Relaxed crystal structures

Th4Ni2InGe4 (C2/m), relaxed in r2SCAN:
{"group": "C2/m", "cell": {"a": 15.903, "b": 4.328, "c": 7.395, "beta": 109.18}, "sites": [["Th", "4i", 0.3461, 0, 0.0609], ["Th", "4i", 0.4002, 0, 0.605], ["Ni", "4i", 0.211, 0, 0.6538], ["In", "2a", 0, 0, 0], ["Ge", "4i", 0.0592, 0, 0.6596], ["Ge", "4i", 0.2121, 0, 0.2778]]}

Th2Cu2In (Cmmm), relaxed in r2SCAN:
{"group": "Cmmm", "cell": {"a": 4.369, "b": 14.148, "c": 3.73}, "sites": [["Th", "4i", 0, 0.1338, 0], ["Cu", "4j", 0, 0.2996, 0.5], ["In", "2c", 0.5, 0, 0.5]]}

Th2Cu2In (Cmmm), relaxed in PBEsol:
{"group": "Cmmm", "cell": {"a": 4.38, "b": 14.103, "c": 3.581}, "sites": [["Th", "4i", 0, 0.1319, 0], ["Cu", "4j", 0, 0.2994, 0.5], ["In", "2c", 0.5, 0, 0.5]]}

ThCuIn (F-43m), relaxed in PBEsol:
{"group": "F-43m", "cell": {"a": 6.584}, "sites": [["Th", "4a", 0, 0, 0], ["In", "4b", 0.5, 0.5, 0.5], ["Cu", "4c", 0.25, 0.25, 0.25]]}

ThMgIn2 (P4/mmm), relaxed in r2SCAN:
{"group": "P4/mmm", "cell": {"a": 4.754, "c": 4.607}, "sites": [["Th", "1a", 0, 0, 0], ["Mg", "1c", 0.5, 0.5, 0], ["In", "2e", 0, 0.5, 0.5]]}
